Relaxed crystal structures

CdFe2O4 (Fd-3m), relaxed in PBE:
{"group": "Fd-3m", "origin": 2, "cell": {"a": 8.779}, "sites": [["Cd", "8a", 0.125, 0.125, 0.125], ["Fe", "16d", 0.5, 0.5, 0.5], ["O", "32e", 0.268, 0.268, 0.268]]}

Mn2GeO4 (Fd-3m), relaxed in PBE:
{"group": "Fd-3m", "origin": 2, "cell": {"a": 8.607}, "sites": [["Ge", "8a", 0.125, 0.125, 0.125], ["Mn", "16d", 0.5, 0.5, 0.5], ["O", "32e", 0.2468, 0.2468, 0.2468]]}

Mn2SiO4 (Fd-3m), relaxed in PBE:
{"group": "Fd-3m", "origin": 2, "cell": {"a": 8.407}, "sites": [["Si", "8a", 0.125, 0.125, 0.125], ["Mn", "16d", 0.5, 0.5, 0.5], ["O", "32e", 0.2398, 0.2398, 0.2398]]}

CoRh2O4 (Fd-3m), relaxed in PBE:
{"group": "Fd-3m", "origin": 2, "cell": {"a": 8.558}, "sites": [["Co", "8a", 0.125, 0.125, 0.125], ["Rh", "16d", 0.5, 0.5, 0.5], ["O", "32e", 0.2589, 0.2589, 0.2589]]}

MgRh2O4 (Fd-3m), no spin, relaxed in PBE:
{"group": "Fd-3m", "origin": 2, "cell": {"a": 8.624}, "sites": [["Mg", "8a", 0.125, 0.125, 0.125], ["Rh", "16d", 0.5, 0.5, 0.5], ["O", "32e", 0.2606, 0.2606, 0.2606]]}

V2SiO4 (Fd-3m), relaxed in PBE:
{"group": "Fd-3m", "origin": 2, "cell": {"a": 8.23}, "sites": [["Si", "8a", 0.125, 0.125, 0.125], ["V", "16d", 0.5, 0.5, 0.5], ["O", "32e", 0.2411, 0.2411, 0.2411]]}

V2SiO4 (Fd-3m), relaxed in PBE:
{"group": "Fd-3m", "origin": 2, "cell": {"a": 8.351}, "sites": [["Si", "8a", 0.125, 0.125, 0.125], ["V", "16d", 0.5, 0.5, 0.5], ["O", "32e", 0.2408, 0.2408, 0.2408]]}
